Relaxed structures from a DFT study of one impact of a neutral 15 eV Ar atom on Si(100)-(2×1), with one F on each dimer atom; incident along the normal, on a line that passes 1.31 Å from Si 2.5 Å below the top and 0.63 Å from Si 3.9 Å below the top

They can include metastable forms, forms that only their symmetry keeps from distorting, and reference structures, such as a clean host or a free molecule. Many lattices were held, and may come from another functional. Learned potentials proposed many of the starting structures, and made any amorphous part.

A slab (16 F, 32 H and 144 Si atoms), relaxed in r2SCAN with the first 64 atoms held:
192
Lattice="10.8715 10.8715 0 -10.8715 10.8715 0 0 0 27.2" pbc="T T F"
H 0.805 0.805 2.004
H 1.912 1.912 2.004
H -1.914 3.522 2
H 3.523 3.523 2.004
H -0.804 4.632 2
H 4.63 4.63 2.004
H -4.63 6.241 2.004
H 0.804 6.24 2
H 6.241 6.241 2.004
H -3.523 7.348 2.004
H 1.914 7.35 2
H 7.348 7.348 2.004
H -7.35 8.957 2
H -1.912 8.959 2.004
H 3.522 8.957 2
H 8.959 8.959 2.004
H -6.24 10.068 2
H -0.806 10.066 2.004
H 4.632 10.068 2
H 10.066 10.066 2.004
H -4.632 11.675 2
H 0.805 11.677 2.004
H 6.24 11.675 2
H -3.522 12.786 2
H 1.912 12.784 2.004
H 7.35 12.786 2
H -1.914 14.393 2
H 3.523 14.395 2.004
H -0.804 15.503 2
H 4.63 15.502 2.004
H 0.804 17.111 2
H 1.914 18.221 2
Si 0 0 2.927
Si -2.718 2.718 2.927
Si 2.718 2.718 2.927
Si -5.436 5.436 2.927
Si 0 5.436 2.927
Si 5.436 5.436 2.927
Si -8.154 8.154 2.927
Si -2.718 8.154 2.927
Si 2.718 8.154 2.927
Si 8.154 8.154 2.927
Si -5.436 10.872 2.927
Si 0 10.872 2.927
Si 5.436 10.872 2.927
Si -2.718 13.589 2.927
Si 2.718 13.589 2.927
Si 0 16.307 2.927
Si -1.359 1.359 4.286
Si -4.077 4.077 4.286
Si 1.359 4.077 4.286
Si -6.795 6.795 4.286
Si -1.359 6.795 4.286
Si 4.077 6.795 4.286
Si -9.513 9.513 4.286
Si -4.077 9.513 4.286
Si 1.359 9.513 4.286
Si 6.795 9.513 4.286
Si -6.795 12.231 4.286
Si -1.359 12.231 4.286
Si 4.077 12.231 4.286
Si -4.077 14.948 4.286
Si 1.359 14.948 4.286
Si -1.359 17.666 4.286
Si -2.722 5.44 5.631
Si -0.005 8.158 5.631
Si -8.158 10.876 5.631
Si 2.713 10.876 5.631
Si -5.44 13.594 5.631
Si 5.431 13.594 5.631
Si -2.722 16.312 5.631
Si -0.005 19.03 5.631
Si -0.004 2.723 5.654
Si 2.713 5.44 5.654
Si -5.44 8.158 5.654
Si 5.431 8.158 5.654
Si -2.722 10.876 5.654
Si 8.149 10.876 5.654
Si -0.004 13.594 5.654
Si 2.713 16.312 5.654
Si -1.378 4.096 7
Si -4.07 6.788 7
Si 1.34 6.814 7
Si -6.814 9.532 7
Si -1.352 9.506 7
Si 4.058 9.532 7
Si -9.506 12.224 7
Si -4.096 12.25 7
Si 1.366 12.224 7
Si 6.776 12.25 7
Si -6.788 14.942 7
Si 4.084 14.942 7
Si -1.378 14.968 7
Si -4.07 17.66 7
Si 1.34 17.686 7
Si -1.352 20.378 7
Si -2.756 2.756 8.359
Si -5.426 5.426 8.359
Si -0.037 5.474 8.359
Si -2.708 8.144 8.359
Si -8.191 8.192 8.359
Si 2.68 8.192 8.359
Si -10.862 10.862 8.359
Si -5.473 10.91 8.359
Si 0.01 10.862 8.359
Si 5.398 10.91 8.359
Si -8.143 13.58 8.359
Si -2.756 13.628 8.359
Si 2.728 13.58 8.359
Si -5.426 16.298 8.359
Si -0.037 16.345 8.359
Si -2.708 19.016 8.359
Si -1.374 1.374 9.64
Si 1.344 4.092 9.64
Si -6.809 6.81 9.64
Si 4.062 6.81 9.64
Si -4.092 9.528 9.64
Si 6.78 9.528 9.64
Si -1.374 12.246 9.64
Si 1.344 14.964 9.64
Si -4.092 4.093 9.792
Si -1.374 6.81 9.792
Si -9.528 9.528 9.792
Si 1.344 9.528 9.792
Si -6.809 12.247 9.792
Si 4.062 12.247 9.792
Si -4.092 14.964 9.792
Si -1.374 17.682 9.792
Si -0.015 2.733 10.967
Si 2.703 5.451 10.968
Si -5.45 8.169 10.968
Si 5.421 8.169 10.968
Si -2.733 10.887 10.968
Si 8.139 10.887 10.968
Si -0.015 13.605 10.967
Si 2.703 16.322 10.968
Si -2.736 5.455 11.182
Si -0.019 8.173 11.182
Si -8.172 10.891 11.181
Si 2.699 10.891 11.181
Si -5.454 13.608 11.182
Si 5.418 13.608 11.182
Si -2.736 16.326 11.182
Si -0.019 19.044 11.182
Si 1.284 1.433 12.444
Si -1.319 4.037 12.438
Si 4.002 4.151 12.445
Si 1.398 6.755 12.438
Si -4.151 6.869 12.446
Si 6.72 6.869 12.446
Si -6.756 9.473 12.438
Si 4.116 9.473 12.438
Si -1.433 9.586 12.445
Si 9.438 9.587 12.445
Si -4.037 12.192 12.439
Si 6.834 12.192 12.439
Si 1.284 12.304 12.444
Si -1.319 14.909 12.438
Si 4.002 15.022 12.445
Si 1.398 17.626 12.438
Si -0.523 0.522 13.639
Si -2.233 2.233 13.637
Si 2.194 3.24 13.639
Si 0.484 4.95 13.637
Si -5.96 5.959 13.639
Si 4.912 5.959 13.639
Si -7.67 7.669 13.637
Si 3.202 7.669 13.637
Si -3.242 8.677 13.639
Si 7.63 8.677 13.639
Si -4.952 10.387 13.637
Si 5.92 10.387 13.637
Si -0.523 11.394 13.639
Si -2.233 13.104 13.637
Si 2.194 14.112 13.639
Si 0.484 15.822 13.637
F 2.569 2.86 15.156
F 0.099 5.331 15.152
F 5.286 5.579 15.157
F 2.817 8.049 15.152
F -2.868 8.297 15.157
F 8.004 8.297 15.157
F -5.336 10.767 15.152
F 5.535 10.767 15.152
F -0.148 11.013 15.156
F 10.724 11.013 15.156
F -2.618 13.485 15.153
F 8.254 13.485 15.152
F 2.569 13.731 15.156
F 0.099 16.202 15.152
F 5.286 16.45 15.157
F 2.817 18.92 15.152
